Relaxed structures: Pbam PbZrO3(001) on F-43m BeTe(110)

1 cell of PbZrO3(001) on 3 of BeTe(110), with [100] along [001]; the film is strained by +1.4% and −4.0% in the plane and +0.9% along its normal. The learned potential PET-MAD placed the film on the substrate, for up to three pairs of terminations. DFT then relaxed up to 6 Å on each side of the interface, with the rest of the substrate held and the rest of the film rigid, and the same atoms of each slab alone.

The strained slab of Pbam PbZrO3(001) alone (72 O, 24 Pb and 24 Zr atoms), relaxed in r2SCAN+rVV10:
120
Lattice="0 5.6448 0 -11.9745 0 0 0 0 38.4" pbc="T T F"
O -4.659 0.72 7.484
O -10.649 3.542 7.492
O -10.644 0.719 7.793
O -4.661 3.541 7.796
Zr -3.279 2.087 8.024
Zr -9.269 2.177 8.028
Zr -0.052 4.912 8.027
Zr -6.037 5 8.025
O -1.705 0.605 8.209
O -7.614 0.835 8.217
O -1.628 3.429 8.212
O -7.69 3.655 8.216
Pb -6.334 2.104 9.848
Pb -2.985 4.986 9.85
Pb -0.343 2.17 9.853
Pb -8.973 4.925 9.85
O -3.555 1.928 9.965
O -9.545 2.332 9.969
O -11.755 4.753 9.968
O -5.76 5.156 9.966
O -1.781 0.565 11.7
O -7.547 0.87 11.693
O -1.554 3.388 11.688
O -7.763 3.695 11.688
Zr -9.159 2.107 12.046
Zr -3.169 2.157 12.04
Zr -6.149 4.931 12.04
Zr -0.161 4.982 12.047
O -10.648 0.722 12.272
O -4.66 3.544 12.27
O -4.661 0.723 12.455
O -10.65 3.543 12.457
Pb -6.087 1.923 14.095
O -2.786 2.033 14.095
O -8.752 2.27 14.095
Pb -0.129 2.362 14.099
Pb -9.182 4.729 14.092
O -0.572 4.821 14.096
O -6.538 5.056 14.095
Pb -3.22 5.168 14.099
O -4.665 0.727 15.736
O -10.646 3.548 15.734
O -10.651 0.726 15.962
O -4.657 3.547 15.986
Zr -9.15 2.096 16.157
Zr -3.153 2.165 16.156
Zr -6.165 4.924 16.157
Zr -0.169 4.995 16.157
O -1.839 0.505 16.43
O -7.491 0.93 16.437
O -1.497 3.333 16.442
O -7.817 3.75 16.445
O -3.54 1.847 18.228
Pb -6.159 1.956 18.227
Pb -0.212 2.324 18.232
O -9.535 2.403 18.229
O -11.767 4.691 18.229
Pb -9.099 4.77 18.227
Pb -3.147 5.128 18.232
O -5.779 5.239 18.228
O -1.835 0.51 20.024
O -7.486 0.934 20.022
O -1.5 3.336 20.015
O -7.823 3.756 20.015
Zr -9.149 2.095 20.3
Zr -3.153 2.165 20.302
Zr -6.166 4.925 20.301
Zr -0.17 4.994 20.301
O -10.646 0.721 20.495
O -4.661 3.543 20.471
O -4.661 0.723 20.721
O -10.65 3.543 20.724
Pb -6.087 1.923 22.361
O -2.786 2.033 22.362
O -8.752 2.27 22.361
Pb -0.129 2.362 22.365
Pb -9.182 4.729 22.359
O -0.572 4.821 22.362
O -6.538 5.056 22.362
Pb -3.22 5.168 22.366
O -4.665 0.727 24.002
O -10.646 3.548 24
O -10.651 0.726 24.229
O -4.657 3.547 24.253
Zr -9.15 2.096 24.423
Zr -3.153 2.165 24.423
Zr -6.165 4.924 24.423
Zr -0.169 4.995 24.424
O -1.839 0.505 24.696
O -7.491 0.93 24.703
O -1.497 3.333 24.709
O -7.817 3.75 24.711
O -3.425 1.86 26.546
Pb -6.216 1.992 26.487
Pb -0.211 2.282 26.485
O -9.626 2.402 26.465
O -11.879 4.689 26.544
Pb -9.088 4.812 26.492
Pb -3.127 5.099 26.484
O -5.683 5.231 26.466
O -7.703 0.764 27.977
O -7.604 3.588 27.98
O -2.036 0.291 28.484
Zr -9.139 2.121 28.497
O -1.291 3.113 28.479
Zr -6.17 4.946 28.496
Zr -3.249 2.193 28.616
Zr -0.09 5.015 28.616
O -10.874 1.016 28.763
O -4.425 3.847 28.758
O -5.007 1.052 29.013
O -10.304 3.866 29.013
O -8.382 2.316 30.449
O -6.922 5.139 30.45
O -2.681 1.94 30.598
Pb -0.465 2.429 30.59
O -0.655 4.758 30.601
Pb -2.871 5.249 30.591
Pb -6.275 1.599 30.902
Pb -9.031 4.42 30.901

The interface (30 Be, 72 O, 24 Pb, 30 Te and 24 Zr atoms), relaxed in r2SCAN+rVV10:
180
Lattice="0 5.6448 0 -11.9745 0 0 0 0 57.6" pbc="T T F"
Te -11.969 1.301 7.009
Te -7.978 1.301 7.009
Te -3.986 1.301 7.009
Be -9.974 2.413 7.65
Be -5.982 2.413 7.65
Be -1.991 2.413 7.65
Be -11.972 0.013 9.091
Be -7.981 0.013 9.091
Be -3.989 0.013 9.091
Te -9.976 4.237 9.173
Te -5.985 4.237 9.173
Te -1.993 4.237 9.173
Te -11.973 1.399 11.138
Te -7.981 1.399 11.138
Te -3.99 1.399 11.138
Be -9.977 2.812 11.164
Be -5.985 2.812 11.164
Be -1.994 2.812 11.164
Be -7.983 0 13.134
Be -3.992 0 13.134
Be 0 0 13.134
Te -9.979 4.234 13.134
Te -5.987 4.234 13.134
Te -1.996 4.234 13.134
Te -7.983 1.411 15.13
Te -3.992 1.411 15.13
Te 0 1.411 15.13
Be -9.979 2.822 15.13
Be -5.987 2.822 15.13
Be -1.996 2.822 15.13
Be -7.983 0 17.126
Be -3.992 0 17.126
Be 0 0 17.126
Te -9.979 4.234 17.126
Te -5.987 4.234 17.126
Te -1.996 4.234 17.126
Te -7.983 1.411 19.121
Te -3.992 1.411 19.121
Te 0 1.411 19.121
Be -9.979 2.822 19.121
Be -5.987 2.822 19.121
Be -1.996 2.822 19.121
Te -9.951 4.244 21.089
Te -5.988 4.229 21.136
Te -2.003 4.241 21.086
Be -11.961 5.619 21.074
Be -4.008 5.641 21.093
Be -7.961 0.034 21.173
Te -11.958 1.446 23.028
Be -9.911 2.795 23.035
Be -1.984 2.802 23.038
Te -3.992 1.414 23.107
Te -7.952 1.414 23.227
Be -6.007 2.862 23.175
Be -3.957 5.232 24.623
Be 0 5.36 24.614
Te -9.987 4.202 24.986
Te -1.923 4.077 25.099
Te -6.02 4.238 25.253
Be -8.143 0.18 25.522
O -8.328 0.82 26.873
O -2.756 0.752 27.525
O -11.592 0.857 27.584
Zr -1.263 2.075 27.863
Zr -7.24 2.239 27.946
Zr -10.265 4.969 27.874
O -8.617 3.699 27.985
Zr -4.164 4.974 27.976
O -2.7 3.553 28.169
O -11.727 3.659 28.179
O -5.689 0.748 28.286
O -5.669 3.531 28.437
Pb -4.292 2.1 29.823
Pb -1.278 4.825 29.808
O -9.982 5.335 29.838
O -7.694 1.888 29.867
O -1.269 1.882 29.856
Pb -7.108 5.053 29.857
O -3.824 5.186 29.943
Pb -10.343 2.211 29.956
O -11.77 3.68 31.526
O -5.706 0.76 31.572
O -5.746 3.578 31.703
O -11.517 0.928 31.945
Zr -7.219 2.14 31.946
Zr -10.213 5.007 31.945
Zr -1.209 2.133 31.963
Zr -4.228 4.971 31.969
O -8.925 3.324 32.087
O -2.584 3.719 32.144
O -8.533 0.513 32.305
O -2.791 0.886 32.325
O -6.829 1.889 34.016
Pb -4.161 1.967 34.014
Pb -10.184 2.326 34.02
O -0.842 2.437 34.016
O -10.577 4.689 34.016
Pb -1.221 4.799 34.014
Pb -7.249 5.167 34.019
O -4.598 5.246 34.016
O -8.537 0.534 35.802
O -2.885 0.954 35.802
O -8.872 3.353 35.812
O -2.548 3.777 35.809
Zr -1.228 2.122 36.089
Zr -7.207 2.192 36.089
Zr -4.211 4.938 36.088
Zr -10.19 5.008 36.089
O -11.698 0.741 36.258
O -5.708 3.564 36.282
O -5.712 0.741 36.511
O -11.698 3.565 36.509
Pb -4.244 1.927 38.146
O -7.609 2.018 38.15
O -1.6 2.253 38.149
Pb -1.149 4.765 38.149
O -9.823 4.875 38.15
O -3.815 5.112 38.149
Pb -10.257 2.366 38.153
Pb -7.166 5.204 38.153
O -5.708 0.746 39.788
O -11.702 3.57 39.79
O -11.693 0.745 40.04
O -5.713 3.569 40.016
Zr -1.227 2.122 40.211
Zr -7.206 2.192 40.211
Zr -4.212 4.938 40.211
Zr -10.189 5.008 40.21
O -8.534 0.531 40.496
O -2.879 0.948 40.499
O -8.876 3.348 40.484
O -2.553 3.772 40.491
O -6.829 1.889 42.283
Pb -4.161 1.967 42.281
Pb -10.184 2.326 42.286
O -0.842 2.437 42.282
O -10.577 4.689 42.282
Pb -1.221 4.799 42.281
Pb -7.249 5.167 42.286
O -4.598 5.246 42.282
O -8.537 0.534 44.069
O -2.885 0.954 44.069
O -8.872 3.353 44.078
O -2.548 3.777 44.076
Zr -1.228 2.122 44.355
Zr -7.207 2.192 44.355
Zr -4.211 4.938 44.354
Zr -10.19 5.008 44.355
O -11.698 0.741 44.524
O -5.708 3.564 44.549
O -5.712 0.741 44.778
O -11.698 3.565 44.775
Pb -4.275 1.94 46.402
O -7.608 2.045 46.416
O -1.612 2.249 46.415
Pb -10.26 2.367 46.409
Pb -1.148 4.772 46.403
O -9.807 4.873 46.416
O -3.814 5.088 46.415
Pb -7.14 5.189 46.413
O -5.705 0.749 47.914
O -11.7 3.567 47.916
O -11.694 0.744 48.447
O -5.72 3.575 48.437
Zr -7.233 2.152 48.489
Zr -1.248 2.159 48.489
Zr -10.172 4.974 48.49
Zr -4.186 4.979 48.488
O -8.393 0.348 48.788
O -3.02 1.129 48.795
O -9.015 3.17 48.781
O -2.415 3.95 48.787
O -6.668 1.778 50.466
O -0.679 2.534 50.468
O -10.729 4.596 50.468
O -4.751 5.349 50.468
Pb -4.377 1.905 50.618
Pb -10.364 2.396 50.61
Pb -1.049 4.737 50.603
Pb -7.044 5.219 50.615

The strained slab of Pbam PbZrO3(001) alone (72 O, 24 Pb and 24 Zr atoms), relaxed in r2SCAN+rVV10:
120
Lattice="0 5.6448 0 -11.9745 0 0 0 0 38.4" pbc="T T F"
O -8.541 0.656 7.696
O -2.826 0.854 7.657
O -8.819 3.478 7.675
O -2.555 3.682 7.714
Zr -1.314 2.106 8.048
Zr -10.058 5.044 8.049
O -11.676 0.747 8.074
Zr -7.298 2.229 8.055
O -5.69 3.592 8.079
Zr -4.075 4.944 8.056
O -11.673 3.572 8.343
O -5.684 0.768 8.354
Pb -4.369 2.04 9.894
Pb -10.351 2.305 9.874
Pb -1.025 4.854 9.864
Pb -7.008 5.131 9.883
O -7.556 2.175 10.002
O -1.563 2.151 9.999
O -9.811 4.974 9.999
O -3.818 5.022 10.003
O -5.686 0.766 11.584
O -11.673 3.575 11.581
O -11.677 0.753 11.897
O -5.689 3.587 11.861
Zr -1.208 2.149 12.077
Zr -7.197 2.198 12.085
Zr -10.165 5.01 12.077
Zr -4.178 4.971 12.086
O -8.533 0.569 12.378
O -2.842 0.949 12.391
O -8.834 3.389 12.387
O -2.545 3.772 12.376
O -6.81 1.907 14.13
Pb -4.142 1.986 14.129
Pb -10.165 2.345 14.134
O -0.822 2.456 14.13
O -10.558 4.708 14.13
Pb -1.202 4.817 14.128
Pb -7.23 5.185 14.133
O -4.578 5.264 14.13
O -8.517 0.552 15.917
O -2.866 0.973 15.916
O -8.853 3.371 15.926
O -2.529 3.795 15.924
Zr -1.209 2.141 16.203
Zr -7.187 2.211 16.203
Zr -10.171 5.026 16.203
Zr -4.192 4.957 16.202
O -11.679 0.759 16.372
O -5.689 3.582 16.397
O -5.693 0.76 16.626
O -11.679 3.584 16.623
Pb -4.225 1.945 18.261
O -7.59 2.037 18.264
O -1.581 2.272 18.264
Pb -10.237 2.384 18.268
Pb -1.13 4.784 18.263
O -9.804 4.894 18.264
O -3.795 5.131 18.263
Pb -7.147 5.223 18.267
O -5.689 0.764 19.902
O -11.682 3.588 19.904
O -5.694 3.587 20.131
O -11.674 0.763 20.154
Zr -1.208 2.14 20.325
Zr -7.187 2.211 20.326
Zr -10.17 5.026 20.325
Zr -4.193 4.957 20.325
O -8.515 0.549 20.611
O -2.86 0.967 20.613
O -8.856 3.366 20.598
O -2.534 3.791 20.605
O -6.81 1.907 22.397
Pb -4.142 1.986 22.395
Pb -10.165 2.345 22.401
O -0.822 2.456 22.397
O -10.558 4.708 22.397
Pb -1.202 4.817 22.395
Pb -7.23 5.185 22.4
O -4.578 5.264 22.397
O -8.517 0.552 24.183
O -2.866 0.973 24.183
O -8.853 3.371 24.193
O -2.529 3.795 24.19
Zr -1.209 2.141 24.47
Zr -7.187 2.211 24.47
Zr -10.171 5.026 24.47
Zr -4.192 4.957 24.469
O -11.679 0.759 24.639
O -5.689 3.582 24.663
O -5.693 0.76 24.892
O -11.679 3.584 24.89
Pb -4.256 1.959 26.517
O -7.588 2.064 26.53
O -1.593 2.268 26.53
Pb -10.241 2.385 26.523
Pb -1.129 4.79 26.518
O -9.788 4.892 26.53
O -3.794 5.106 26.53
Pb -7.121 5.208 26.528
O -5.686 0.768 28.029
O -11.681 3.586 28.03
O -11.675 0.763 28.561
Zr -7.214 2.171 28.603
Zr -1.229 2.177 28.604
O -5.701 3.594 28.551
Zr -10.153 4.993 28.604
Zr -4.167 4.997 28.602
O -8.374 0.367 28.902
O -3.001 1.147 28.91
O -8.996 3.188 28.895
O -2.395 3.968 28.901
O -6.649 1.796 30.581
O -0.659 2.553 30.582
O -10.71 4.615 30.582
O -4.732 5.368 30.583
Pb -4.358 1.923 30.732
Pb -10.345 2.415 30.724
Pb -1.029 4.755 30.717
Pb -7.024 5.238 30.73

The interface (30 Be, 72 O, 24 Pb, 30 Te and 24 Zr atoms), relaxed in r2SCAN+rVV10:
180
Lattice="0 5.6448 0 -11.9745 0 0 0 0 57.6" pbc="T T F"
Te -11.969 1.301 6.741
Te -7.978 1.301 6.741
Te -3.986 1.301 6.741
Be -9.974 2.413 7.382
Be -5.982 2.413 7.382
Be -1.991 2.413 7.382
Be -11.972 0.013 8.822
Be -7.981 0.013 8.822
Be -3.989 0.013 8.822
Te -9.976 4.237 8.905
Te -5.985 4.237 8.905
Te -1.993 4.237 8.905
Te -11.973 1.399 10.869
Te -7.981 1.399 10.869
Te -3.99 1.399 10.869
Be -9.977 2.812 10.895
Be -5.985 2.812 10.895
Be -1.994 2.812 10.895
Be -7.983 0 12.865
Be -3.992 0 12.865
Be 0 0 12.865
Te -9.979 4.234 12.865
Te -5.987 4.234 12.865
Te -1.996 4.234 12.865
Te -7.983 1.411 14.861
Te -3.992 1.411 14.861
Te 0 1.411 14.861
Be -9.979 2.822 14.861
Be -5.987 2.822 14.861
Be -1.996 2.822 14.861
Be -7.983 0 16.857
Be -3.992 0 16.857
Be 0 0 16.857
Te -9.979 4.234 16.857
Te -5.987 4.234 16.857
Te -1.996 4.234 16.857
Te -7.983 1.411 18.853
Te -3.992 1.411 18.853
Te 0 1.411 18.853
Be -9.979 2.822 18.853
Be -5.987 2.822 18.853
Be -1.996 2.822 18.853
Te -9.993 4.239 20.837
Te -5.978 4.226 20.842
Be -7.99 5.62 20.815
Be -3.971 5.625 20.817
Be -0.002 0.053 20.893
Te -1.979 4.236 20.851
Te -8.001 1.436 22.804
Te -3.945 1.425 22.817
Be -10.102 2.769 22.782
Be -5.972 2.8 22.821
Be -1.865 2.796 22.821
Te -0.004 1.321 22.95
Be -7.998 5.298 24.339
Be -3.928 5.275 24.346
Te -9.964 4.094 24.849
Te -5.972 4.169 24.898
Te -2.047 3.978 25.01
Be -0.001 4.534 26.201
Pb -6.127 1.62 27.637
O -11.828 4.627 27.681
Pb -11.937 1.695 27.907
Pb -3.571 4.772 27.948
O -3.907 1.482 28
O -9.695 2.033 27.963
Pb -9.237 4.273 27.966
O -5.894 5.08 28.087
O -1.39 2.838 29.633
O -7.484 2.914 29.56
O -2.086 0.034 29.674
O -8.033 0.1 29.866
O -11.127 0.723 29.932
Zr -9.211 1.71 29.944
Zr -3.236 1.819 29.902
Zr -0.311 4.61 29.906
Zr -6.307 4.552 29.993
O -4.508 3.433 30.088
O -10.459 3.564 30.111
O -4.851 0.515 30.522
O -0.582 4.55 31.946
O -2.817 1.74 32.015
O -8.967 1.997 32.001
Pb -0.331 1.963 32.013
Pb -3.363 4.835 31.96
Pb -6.202 1.612 32.083
Pb -9.321 4.433 32.069
O -6.661 4.691 32.054
O -4.787 0.407 33.66
O -10.768 3.229 33.657
O -10.773 0.407 33.886
O -4.779 3.228 33.91
Zr -9.272 1.776 34.08
Zr -3.275 1.845 34.08
Zr -6.287 4.604 34.08
Zr -0.292 4.675 34.081
O -1.961 0.185 34.353
O -7.613 0.61 34.36
O -1.619 3.014 34.366
O -7.939 3.431 34.368
O -3.662 1.527 36.152
Pb -6.281 1.636 36.15
Pb -0.334 2.005 36.155
O -9.657 2.084 36.152
O -11.889 4.371 36.152
Pb -9.221 4.45 36.151
Pb -3.269 4.809 36.156
O -5.901 4.92 36.152
O -1.957 0.19 37.948
O -7.608 0.615 37.945
O -1.622 3.017 37.938
O -7.945 3.437 37.938
Zr -9.271 1.776 38.224
Zr -3.275 1.845 38.225
Zr -6.288 4.605 38.225
Zr -0.292 4.675 38.225
O -10.768 0.401 38.419
O -4.783 3.223 38.394
O -4.783 0.403 38.645
O -10.772 3.224 38.648
Pb -6.209 1.603 40.285
O -2.908 1.713 40.286
O -8.874 1.95 40.285
Pb -0.251 2.042 40.289
Pb -9.304 4.41 40.282
O -0.694 4.501 40.286
O -6.66 4.736 40.285
Pb -3.342 4.849 40.289
O -4.787 0.407 41.926
O -10.768 3.229 41.924
O -10.773 0.407 42.153
O -4.779 3.228 42.176
Zr -9.272 1.776 42.347
Zr -3.275 1.845 42.347
Zr -6.287 4.604 42.347
Zr -0.292 4.675 42.348
O -1.961 0.185 42.62
O -7.613 0.61 42.627
O -1.619 3.014 42.632
O -7.939 3.431 42.635
O -3.662 1.527 44.419
Pb -6.281 1.636 44.417
Pb -0.334 2.005 44.422
O -9.657 2.084 44.419
O -11.889 4.371 44.419
Pb -9.221 4.45 44.417
Pb -3.269 4.809 44.422
O -5.901 4.92 44.419
O -1.957 0.19 46.215
O -7.608 0.615 46.212
O -1.622 3.017 46.205
O -7.945 3.437 46.205
Zr -9.264 1.784 46.476
Zr -3.276 1.839 46.485
Zr -6.288 4.612 46.484
Zr -0.301 4.667 46.478
O -10.767 0.401 46.648
O -4.789 3.217 46.607
O -4.782 0.4 46.979
O -10.769 3.224 46.978
O -8.928 1.818 48.56
O -2.96 1.83 48.564
O -6.613 4.615 48.562
O -0.628 4.632 48.562
Pb -6.122 1.642 48.685
Pb -0.134 1.992 48.687
Pb -9.428 4.461 48.665
Pb -3.429 4.82 48.705
O -4.784 0.406 50.203
O -10.763 3.23 50.194
Zr -9.159 1.738 50.514
Zr -3.176 1.898 50.522
Zr -6.392 4.555 50.519
Zr -0.397 4.714 50.516
O -10.774 0.41 50.578
O -4.777 3.229 50.584
O -1.952 0.289 50.834
O -7.623 0.502 50.848
O -1.628 3.115 50.863
O -7.922 3.321 50.871

The strained slab of Pbam PbZrO3(001) alone (72 O, 24 Pb and 24 Zr atoms), relaxed in r2SCAN+rVV10:
120
Lattice="0 5.6448 0 -11.9745 0 0 0 0 38.4" pbc="T T F"
Pb -6.082 1.595 7.712
Pb -0.099 2.03 7.707
Pb -9.452 4.413 7.707
Pb -3.464 4.853 7.705
O -3.797 1.421 7.825
O -9.789 2.201 7.827
O -11.737 4.243 7.827
O -5.747 5.027 7.827
O -7.445 0.815 9.522
O -1.452 2.8 9.523
O -8.093 3.639 9.519
O -2.112 5.622 9.524
O -10.768 0.405 9.81
Zr -9.238 1.822 9.797
Zr -3.251 1.799 9.796
O -4.775 3.221 9.806
Zr -6.298 4.646 9.797
Zr -0.313 4.623 9.797
O -4.777 0.403 10.351
O -10.759 3.228 10.35
Pb -6.218 1.596 11.891
O -2.88 1.693 11.871
O -8.865 1.936 11.87
Pb -0.232 2.03 11.886
Pb -9.317 4.415 11.887
O -0.687 4.511 11.87
O -6.668 4.749 11.871
Pb -3.328 4.85 11.892
O -4.78 0.405 13.513
O -10.761 3.226 13.511
O -10.766 0.404 13.74
O -4.771 3.225 13.764
Zr -9.265 1.773 13.934
Zr -3.267 1.842 13.934
Zr -6.28 4.601 13.934
Zr -0.284 4.672 13.935
O -1.954 0.182 14.207
O -7.606 0.607 14.214
O -1.612 3.011 14.22
O -7.931 3.428 14.222
O -3.655 1.524 16.006
Pb -6.274 1.633 16.004
Pb -0.327 2.002 16.009
O -9.65 2.081 16.006
O -11.881 4.368 16.006
Pb -9.213 4.447 16.004
Pb -3.262 4.806 16.01
O -5.894 4.917 16.006
O -1.95 0.187 17.802
O -7.601 0.612 17.799
O -1.615 3.014 17.792
O -7.938 3.434 17.792
Zr -9.264 1.773 18.078
Zr -3.268 1.842 18.079
Zr -6.28 4.602 18.078
Zr -0.285 4.672 18.079
O -4.776 3.22 18.248
O -10.761 0.398 18.272
O -4.776 0.4 18.499
O -10.764 3.221 18.501
Pb -6.202 1.6 20.139
O -2.901 1.71 20.139
O -8.867 1.947 20.139
Pb -0.244 2.039 20.143
Pb -9.297 4.407 20.136
O -0.687 4.498 20.14
O -6.652 4.733 20.139
Pb -3.335 4.846 20.143
O -4.78 0.405 21.78
O -10.761 3.226 21.778
O -10.766 0.404 22.006
O -4.771 3.225 22.03
Zr -9.265 1.773 22.201
Zr -3.267 1.842 22.2
Zr -6.28 4.601 22.201
Zr -0.284 4.672 22.201
O -1.954 0.182 22.474
O -7.606 0.607 22.481
O -1.612 3.011 22.486
O -7.931 3.428 22.489
O -3.655 1.524 24.272
Pb -6.274 1.633 24.27
Pb -0.327 2.002 24.276
O -9.65 2.081 24.273
O -11.881 4.368 24.273
Pb -9.213 4.447 24.271
Pb -3.262 4.806 24.276
O -5.894 4.917 24.272
O -1.95 0.187 26.069
O -7.601 0.612 26.066
O -1.615 3.014 26.059
O -7.938 3.434 26.059
Zr -9.256 1.781 26.329
Zr -3.268 1.836 26.339
Zr -6.281 4.609 26.338
Zr -0.294 4.664 26.331
O -10.76 0.398 26.502
O -4.782 3.214 26.461
O -4.774 0.397 26.832
O -10.762 3.221 26.832
O -8.921 1.815 28.413
O -2.953 1.827 28.418
O -6.605 4.612 28.416
O -0.621 4.629 28.416
Pb -6.114 1.639 28.539
Pb -0.127 1.99 28.541
Pb -9.421 4.458 28.519
Pb -3.421 4.817 28.558
O -10.756 3.227 30.048
O -4.777 0.403 30.057
O -10.767 0.407 30.432
Zr -9.152 1.735 30.368
Zr -3.169 1.895 30.376
O -4.769 3.226 30.438
Zr -6.385 4.552 30.373
Zr -0.39 4.711 30.369
O -1.944 0.286 30.688
O -7.616 0.499 30.702
O -1.62 3.112 30.716
O -7.915 3.318 30.724
